Relaxed structures: amorphous Hf73Ti15Zr12 oxide

A learned potential made each cell by melting and quenching, and DFT then relaxed it at 0 K.

A cell of the glass, with its volume free (Hf24O66Ti5Zr4), relaxed in r2SCAN+rVV10:
99
Lattice="10.4871 0 0 0 10.4871 0 0 0 10.4871" pbc="T T T"
O 6.766 8.523 0.059
Zr 5.363 4.891 0.158
O 9.835 9.374 0.153
Hf 2.475 10.077 0.193
Hf 7.955 10.322 0.204
O 6.492 2.997 0.452
Hf 2.096 3.833 0.537
Hf 9.711 5.53 0.855
O 1.295 5.684 1.047
Hf 5.258 1.682 1.298
Hf 5.174 8.585 1.349
O 4.025 3.462 1.376
O 7.858 6.123 1.42
O 1.636 8.569 1.37
O 9.173 1.005 1.48
O 5.162 6.356 1.475
O 6.474 0.081 1.748
O 3.933 10.281 1.798
O 1.301 0.43 1.882
O 8.358 9.107 2.059
Hf 10.382 9.369 2.135
O 10.056 7.163 2.179
O 9.692 3.989 2.264
O 1.688 3.249 2.415
Hf 0.024 1.939 2.617
Hf 1.823 6.92 2.635
Ti 8.107 7.306 2.744
O 3.633 7.982 2.715
O 3.163 5.371 3.042
O 6.331 8.016 3.034
O 5.172 2.107 3.243
Hf 2.77 10.019 3.437
Hf 3.511 3.406 3.499
Hf 4.798 6.471 3.617
O 9.896 0.224 3.743
Hf 7.558 10.157 3.721
O 1.133 8.769 3.865
O 2.452 1.531 3.993
O 5.526 4.573 4.019
O 8.307 6.001 4.108
Zr 9.887 4.686 4.242
O 0.878 6.062 4.201
O 7.717 1.581 4.289
O 8.743 8.527 4.43
O 10.409 2.665 4.62
O 4.082 9.813 4.777
Hf 6.24 2.803 4.922
O 3.351 7.096 5.042
O 8.151 3.828 5.261
O 5.846 6.991 5.352
Hf 10.227 9.423 5.365
O 6.58 9.753 5.418
O 4.301 2.614 5.509
O 2.419 4.111 5.54
Hf 7.218 5.684 5.81
Hf 1.935 2.067 5.876
O 1.532 10.485 6.012
Ti 8.983 2.215 6.105
Zr 1.884 6.079 6.098
Hf 4.759 8.572 6.115
O 10.382 5.119 6.223
O 8.982 0.302 6.339
O 6.056 4.283 6.617
O 7.102 1.913 6.865
O 0.269 2.226 6.994
O 0.225 8.341 7.017
Hf 4.148 3.904 7.119
O 4.931 0.064 7.217
O 3.593 5.767 7.294
Hf 7.041 10.3 7.337
O 8.19 6.383 7.358
O 3.112 8.237 7.354
O 2.936 2.298 7.644
O 6.19 8.364 7.639
Ti 1.773 9.541 7.624
O 8.905 3.412 7.832
Hf 9.844 5.309 8.127
O 1.275 6.033 8.149
O 0.306 0.018 8.573
Ti 4.372 1.162 8.559
O 8.321 9.238 8.64
O 2.847 0.022 8.693
O 5.108 3.028 8.69
Hf 7.17 2.891 8.903
Hf 10.43 2.006 8.976
Zr 3.104 6.897 9.04
Hf 7.09 7.205 9.012
Ti 10.088 8.637 9.019
O 6.327 0.73 9.262
O 5.233 6.481 9.273
O 1.495 8.427 9.324
O 8.607 1.506 9.527
O 7.221 4.937 9.454
O 9.399 6.825 9.586
O 10.398 4.178 9.84
O 3.356 4.958 9.88
O 1.386 2.085 10.324
O 3.827 8.504 10.322
O 3.913 1.202 10.381

A cell of the glass, with its volume free (Hf24O66Ti5Zr4), relaxed in r2SCAN+rVV10:
99
Lattice="10.6899 0 0 0 10.6899 0 0 0 10.6899" pbc="T T T"
Hf 6.302 0.096 0.051
O 1.908 7.448 0.211
O 2.035 2.287 0.276
O 10.234 4.207 0.398
Hf 3.142 5.988 0.389
O 7.359 4.574 0.459
O 9.68 6.633 0.514
O 6.612 2.038 0.898
O 4.664 10.046 0.854
O 9.919 1.644 0.981
O 6.922 7.32 1.003
O 2.284 10.315 1.098
O 10.463 9.059 1.298
Hf 8.487 2.988 1.361
O 1.825 4.934 1.399
O 7.64 10.191 1.449
O 4.681 3.792 1.593
Hf 8.567 8.323 1.586
Hf 0.431 0.216 1.661
Hf 10.593 5.539 2.026
Zr 6.097 5.769 2.047
Hf 2.606 3.125 2.109
O 4.115 6.368 2.222
O 3.786 1.572 2.567
Hf 3.673 10.212 2.629
O 1.079 2.136 2.843
O 9.391 4.136 2.821
Hf 5.675 2.33 2.888
O 9.347 6.837 2.892
O 6.74 4.164 3.114
O 7.779 1.973 3.189
O 5.676 0.108 3.389
O 9.789 0.311 3.387
O 1.563 10.394 3.394
Ti 7.907 0.011 3.549
O 1.351 6.777 3.544
O 8.282 8.872 3.556
O 2.92 4.35 3.742
O 3.338 8.551 3.719
Ti 3.086 6.117 3.831
O 6.709 6.746 3.976
Hf 1.504 8.731 4.544
Hf 0.513 1.275 4.553
Hf 8.153 3.753 4.635
O 5.413 2.399 4.837
Hf 8.775 7.218 4.785
O 9.851 2.668 5.146
O 3.399 0.438 5.222
O 7.446 0.012 5.279
O 9.275 5.277 5.32
O 4.053 6.38 5.377
Hf 5.447 0.098 5.482
O 10.522 7.825 5.565
Hf 5.937 6.81 5.848
O 0.742 10.385 5.834
O 1.548 2.438 5.934
O 6.569 4.888 5.876
O 7.603 2.521 6.293
O 2.291 8.217 6.32
O 5.174 8.927 6.283
O 1.344 5.232 6.512
O 7.716 7.824 6.478
Ti 3.133 1.638 6.575
Hf 5.721 3.273 6.675
Hf 0.004 3.748 6.677
O 3.708 3.562 7.045
O 5.004 1.28 7.065
Hf 0.797 7.043 7.183
O 9.112 10.599 7.54
Hf 3.809 8.171 7.635
Hf 0.428 0.001 7.797
O 9.139 4.204 7.843
O 2.343 0.919 8.041
O 10.375 1.967 7.962
O 5.309 6.829 7.997
Hf 8.265 1.941 8.094
Ti 2.65 4.668 8.09
Zr 7.908 9.159 8.235
O 0.621 8.771 8.336
O 2.609 6.559 8.353
O 6.463 3.289 8.581
O 1.155 3.817 8.621
O 10.451 6.414 8.814
O 7.174 0.438 8.925
O 7.727 6.584 9.035
O 3.475 9.419 9.04
O 6.24 8.923 9.517
Hf 8.978 5.093 9.628
O 3.525 4.371 9.711
Ti 6.218 7.089 9.732
O 0.663 0.347 9.916
O 8.763 2.793 9.87
O 8.941 8.861 9.876
O 4.702 1.555 10.043
Hf 0.256 2.45 9.993
Zr 3.038 0.38 10.083
Hf 0.141 8.023 10.168
Zr 5.443 3.458 10.321
O 5.183 5.848 10.662

A cell of the glass, with its volume free (Hf24O66Ti5Zr4), relaxed in r2SCAN+rVV10:
99
Lattice="10.6422 0 0 0 10.6422 0 0 0 10.6422" pbc="T T T"
Ti 5.918 7.093 0.09
O 9.495 2.45 0.28
Hf 7.95 4.497 0.442
Hf 8.784 8.938 0.6
Hf 0.914 7.653 0.692
O 2.15 9.113 0.653
Hf 0.571 1.793 1.105
O 7.654 10.525 1.083
O 6.667 5.793 1.272
O 1.89 3.544 1.397
O 3.885 0.383 1.463
O 4.428 3.648 1.527
O 4.484 6.768 1.465
Hf 3.007 5.413 1.622
Hf 5.743 10.099 1.636
O 9.389 5.298 1.729
O 6.743 8.17 1.749
O 10.097 0.348 2.039
O 10.103 8.228 1.997
Zr 8.341 1.493 2.088
O 7.639 3.449 2.268
O 1.604 6.757 2.378
O 6.24 1.321 2.511
O 10.295 2.795 2.733
O 1.63 1.341 2.886
Ti 5.889 6.763 2.86
Hf 5.599 3.133 3.077
Ti 9.408 4.313 3.188
O 4.797 9.393 3.225
Hf 3.229 0.136 3.346
O 3.092 4.899 3.606
O 6.115 5.088 3.686
Hf 1.818 3.254 3.84
Zr 0.459 7.868 3.841
O 1.646 9.556 3.769
O 3.766 2.18 3.956
O 8.699 1.348 4.111
O 4.476 7.073 4.13
Zr 0.012 0.449 4.166
O 0.328 4.664 4.239
O 9.672 9.373 4.316
O 6.947 7.348 4.515
O 8.481 4.568 4.817
O 9.538 7.08 4.934
O 6.904 10.004 4.881
O 6.095 2.663 5.019
O 0.826 2.041 5.205
Hf 5.201 8.775 5.154
O 3.935 10.559 5.309
Ti 7.038 5.64 5.364
O 1.402 6.654 5.351
Hf 3.302 6.025 5.466
Hf 7.449 1.153 5.731
Hf 8.357 8.685 5.727
O 2.668 3.734 5.863
Hf 4.34 2.135 6.046
Hf 10.249 5.516 5.996
O 3.568 8.1 6.214
O 0.793 10.167 6.232
O 5.414 5.564 6.288
O 8.818 10.565 6.596
O 6.475 8.43 6.826
O 5.723 0.887 6.873
O 8.216 5.956 6.862
Hf 2.656 9.816 6.88
Hf 1.282 2.54 7.123
O 10.25 3.751 7.077
O 2.843 1.281 7.2
O 7.808 2.361 7.424
O 3.159 5.791 7.585
O 9.294 8.292 7.576
O 4.96 3.277 7.726
O 0.341 6.098 7.909
Hf 10.316 10.051 8.061
O 10.59 1.464 8.266
Hf 5.064 5.259 8.333
O 4.125 9.868 8.337
Hf 5.934 9.118 8.615
Hf 6.165 1.787 8.699
Zr 9.196 2.894 8.731
Hf 8.745 6.658 8.748
O 1.626 9.632 8.655
Ti 1.812 5.443 8.774
O 1.822 3.607 8.892
O 6.992 0.046 9.081
O 5.005 7.202 9.11
O 9.268 4.79 9.513
O 6.863 5.628 9.467
O 7.446 8.055 9.824
O 4.544 1.484 9.891
O 7.255 2.959 9.928
O 3.951 4.746 9.947
O 9.833 10.012 10.02
Hf 3.182 10.297 10.132
O 9.882 7.378 10.226
O 1.975 1.324 10.407
Hf 3.347 2.916 10.531
O 1.875 6.08 10.514
O 5.066 9.191 10.618

A cell of the glass, with its volume free (Hf25O68Ti5Zr4), relaxed in r2SCAN+rVV10:
102
Lattice="10.7023 0 0 0 10.7023 0 0 0 10.7023" pbc="T T T"
O 4.107 2.264 0.15
O 5.043 6.265 0.199
O 6.151 9.496 0.205
O 2.023 0.16 0.354
O 10.358 1.92 0.355
Hf 1.612 4.68 0.366
Hf 4.807 4.14 0.618
O 3.483 8.819 0.601
Zr 9.792 6.871 0.743
Hf 4.117 0.106 0.948
O 8.156 8.164 1.232
O 8.745 4.842 1.452
Ti 3.726 7.149 1.489
O 0.371 8.457 1.475
Hf 7.733 10.211 1.471
O 5.992 0.851 1.605
Hf 1.046 1.392 1.786
O 1.423 3.381 1.838
O 3.204 5.215 1.783
O 0.51 5.82 1.813
O 9.552 0.165 2.066
O 3.164 1.304 2.352
O 5.619 3.697 2.363
O 5.1 7.261 2.594
Ti 6.122 2.109 2.91
O 7.987 2.266 2.925
O 2.479 7.477 2.865
Hf 9.152 3.904 3.107
O 4.244 9.703 3.154
O 1.324 10.636 3.223
Hf 1.854 5.475 3.421
O 10.471 2.262 3.49
Hf 0.775 8.757 3.47
O 7.434 10.154 3.474
O 8.957 6.899 3.933
Hf 9.109 0.714 4.014
Hf 3.238 0.382 4.183
O 5.017 1.516 4.209
O 0.015 4.677 4.235
Hf 4.191 7.997 4.319
O 9.815 9.493 4.381
Hf 7.981 8.482 4.487
O 2.434 3.847 4.578
O 8.06 4.565 4.599
O 0.734 6.985 4.765
O 3.239 6.213 4.905
O 2.359 9.064 4.916
O 6.121 7.814 5.042
O 5.228 3.814 5.242
Hf 0.718 2.992 5.297
O 7.548 1.385 5.389
O 1.822 1.242 5.507
Hf 9.623 5.944 5.601
O 10.083 1.269 5.798
Ti 6.686 4.79 5.943
O 4.219 0.343 6.143
Hf 5.6 1.917 6.177
Hf 3.541 4.559 6.228
O 8.3 8.549 6.426
O 9.92 3.9 6.541
Zr 1.798 7.648 6.463
O 3.988 8.159 6.516
O 7.826 6.137 6.686
Ti 0.908 0.479 6.929
O 7.147 3.463 6.936
O 0.541 9.4 6.907
O 1.736 3.568 7.037
O 5.251 5.754 6.963
Hf 8.538 1.902 7.114
Hf 6.354 7.634 7.094
O 10.51 6.949 7.169
O 4.254 2.931 7.436
O 5.962 9.621 7.381
O 2.52 5.969 7.461
Hf 3.952 9.832 7.726
O 6.608 1.404 7.916
O 8.729 0.035 8.036
O 2.389 0.56 8.049
O 0.002 1.681 8.084
Hf 9.614 8.672 8.1
Hf 0.194 3.743 8.392
O 2.499 8.461 8.6
O 8.969 2.953 8.949
O 5.287 7.688 8.9
Zr 3.275 2.213 9.034
O 7.698 8.485 8.956
Hf 6.771 10.474 9.024
Zr 3.613 6.553 9.064
O 4.59 0.196 9.409
O 0.002 10.072 9.504
Ti 9.789 0.938 9.723
O 1.551 3.046 9.712
O 3.44 4.563 9.752
O 10.455 7.706 9.771
O 10.502 4.967 10.003
O 8.076 6.213 10.074
O 6.434 3.839 10.288
Hf 8.283 4.28 10.304
O 8.093 0.554 10.451
Hf 6.629 7.563 10.525
Hf 1.478 8.894 10.455
O 2.241 6.754 10.581

A cell of the glass, with its volume free (Hf24O66Ti5Zr4), relaxed in r2SCAN+rVV10:
99
Lattice="10.6256 0 0 0 10.6256 0 0 0 10.6256" pbc="T T T"
Hf 6.516 8.922 0.042
O 5.561 1.899 0.328
Hf 9.028 7.03 0.264
O 10.386 2.146 0.448
O 0.728 4.411 0.417
O 8.633 8.979 0.594
O 2.807 0.902 0.759
O 2.867 8.602 0.933
O 7.098 7.026 1.028
O 0.297 7.189 1.05
O 8.06 0.695 1.155
O 7.776 3.284 1.224
Zr 4.126 4.679 1.198
O 0.062 10.199 1.194
Hf 1.589 2.577 1.303
O 9.207 5.336 1.498
Ti 3.99 10.175 1.548
O 5.61 9.198 1.781
Hf 1.217 8.804 2.061
Hf 6.573 1.706 2.182
O 2.373 4.422 2.216
Hf 0.633 5.502 2.342
O 4.68 6.406 2.296
Hf 8.885 10.047 2.542
O 5.083 3.552 2.591
O 4.702 0.886 2.709
O 10.58 3.492 2.813
Ti 6.458 7.062 2.759
O 1.879 6.998 2.998
O 2.808 9.783 3.092
O 1.947 1.864 3.2
Hf 8.608 4.143 3.171
O 7.861 8.261 3.411
O 10.399 8.807 3.448
O 7.184 0.184 3.516
O 9.812 0.816 3.58
O 6.999 5.485 3.642
O 7.195 2.828 3.727
O 9.87 5.765 4.001
Hf 3.604 7.013 4.014
Hf 3.297 0.816 4.229
O 5.438 7.951 4.19
Hf 0.338 1.998 4.548
Zr 5.589 4.047 4.508
Hf 6.735 9.391 4.821
O 4.079 5.347 4.878
O 9.353 3.4 5.085
Hf 9.904 7.801 5.077
O 4.935 10.57 5.35
O 4.17 2.547 5.394
O 1.024 6.572 5.439
O 1.402 3.616 5.491
O 3.081 8.307 5.519
O 1.827 0.682 5.592
O 8.505 9.092 5.77
Hf 10.534 4.905 5.961
O 6.698 3.224 6.187
O 10.207 1.441 6.498
O 0.416 8.834 6.462
O 9.269 6.51 6.6
O 7.32 0.668 6.747
Hf 5.527 1.593 6.713
Ti 2.854 3.59 6.751
O 6.183 8.735 6.813
Hf 4.283 9.265 6.847
Zr 8.524 2.422 6.934
Hf 1.828 7.483 7.004
Hf 0.823 0.061 7.445
O 9.394 4.18 7.54
O 4.116 4.584 7.501
O 6.679 5.853 7.485
O 1.494 5.182 7.562
O 3.825 7.303 7.754
Hf 7.932 9.294 7.792
O 4.478 0.364 7.904
O 2.761 2.311 7.939
O 2.515 9.412 7.965
Ti 8.357 5.8 8.094
O 9.667 10.082 8.368
O 5.592 2.51 8.553
Hf 5.089 5.847 8.653
O 8.145 7.585 9.009
O 1.383 7.493 9.053
O 8.432 2.246 9.236
O 0.885 0.742 9.277
O 7.155 10.226 9.322
Hf 1.405 5.571 9.517
O 9.935 5.749 9.52
O 7.755 4.662 9.563
Hf 3.885 1.477 9.667
O 5.315 7.655 9.69
Zr 3.309 8.272 9.685
Ti 6.627 3.059 9.924
Hf 9.646 0.422 10.228
O 5.442 4.569 10.238
O 3.257 6.071 10.195
O 4.469 10.054 10.255
O 3.074 3.227 10.594
Hf 9.353 3.827 10.58

A cell of the glass, with its volume free (Hf24O66Ti5Zr4), relaxed in r2SCAN+rVV10:
99
Lattice="10.6511 0 0 0 10.6511 0 0 0 10.6511" pbc="T T T"
Hf 0.008 6.065 0.122
Ti 0.801 1.357 0.262
O 6.573 5.342 0.283
Hf 4.074 8.352 0.266
O 0.369 10.128 0.281
Zr 3.787 1.578 0.647
Zr 6.637 10.534 0.624
O 9.633 4.381 0.703
O 3.917 6.078 0.83
O 7.893 8.822 0.768
Hf 7.757 3.688 0.99
O 5.833 7.646 0.986
O 4.629 10.179 0.961
O 1.81 2.74 1.067
O 10.353 7.823 1.294
O 2.417 8.155 1.311
O 7.333 1.703 1.429
O 1.193 5.351 1.732
O 10.285 1.67 1.756
O 2.19 0.319 1.948
Ti 5.628 5.932 1.881
Hf 0.899 9.352 2.244
Hf 0.344 3.568 2.396
Hf 2.658 6.456 2.439
O 4.325 2.031 2.54
O 6.532 4.234 2.562
O 7.459 6.511 2.702
O 9.625 9.974 2.748
O 8.841 3.287 2.847
O 7.038 10.23 2.798
Hf 8.675 1.128 2.869
Hf 8.219 8.439 2.888
O 4.292 4.939 3.061
O 4.536 7.279 3.283
O 1.438 7.811 3.536
O 10.189 5.186 3.679
Hf 2.696 1.05 3.788
Hf 8.206 5.033 3.831
O 1.436 2.961 3.954
Hf 5.263 3.177 3.956
O 4.058 10.301 4.221
O 9.515 7.795 4.335
O 1.04 0.061 4.47
O 2.447 5.796 4.6
O 6.45 1.441 4.711
O 7.178 8.521 4.652
Hf 5.92 10.145 4.673
O 9.089 1.521 4.775
Ti 4.225 6.24 4.752
Hf 0.413 6.594 4.805
O 3.699 2.419 4.983
O 7.097 3.755 5.011
O 4.812 4.611 5.502
O 8.045 6.016 5.595
Hf 2.344 3.724 5.834
Hf 10.524 0.628 6.041
Ti 7.791 2.288 6.037
O 0.66 4.893 6.114
O 4.946 7.064 6.211
Zr 8.516 7.938 6.312
O 8.836 10.096 6.425
O 1.499 2.014 6.576
O 10.485 7.307 6.647
Zr 6.425 5.307 6.725
O 6.047 9.569 6.693
O 9.471 2.137 7.048
O 3.391 9.949 7.058
O 2.454 7.466 7.335
O 6.868 1.432 7.422
O 7.622 3.772 7.386
O 0.806 10.343 7.646
O 4.2 2.171 7.656
O 2.718 4.667 7.651
Hf 4.598 8.459 7.681
Hf 2.7 0.968 7.837
Hf 1.06 5.927 7.827
O 7.02 6.907 7.8
Hf 7.447 10.252 8.102
O 5.374 4.674 8.34
Ti 1.655 8.808 8.255
O 8.62 8.623 8.406
Hf 5.773 2.715 8.746
Hf 9.286 3.313 8.669
O 10.174 5.062 8.79
O 4.658 7.027 9.261
O 0.481 7.784 9.251
O 3.106 9.103 9.319
O 6.038 9.154 9.303
Hf 3.744 5.145 9.533
O 10.547 2.108 9.585
O 2.439 1.059 9.82
O 7.643 3.031 9.775
O 1.813 5.704 9.792
O 8.272 0.082 9.865
Hf 6.948 7.188 9.885
O 5.553 1.206 10.069
O 8.835 6.805 10.222
Hf 9.541 8.932 10.224
O 4.323 3.373 10.304
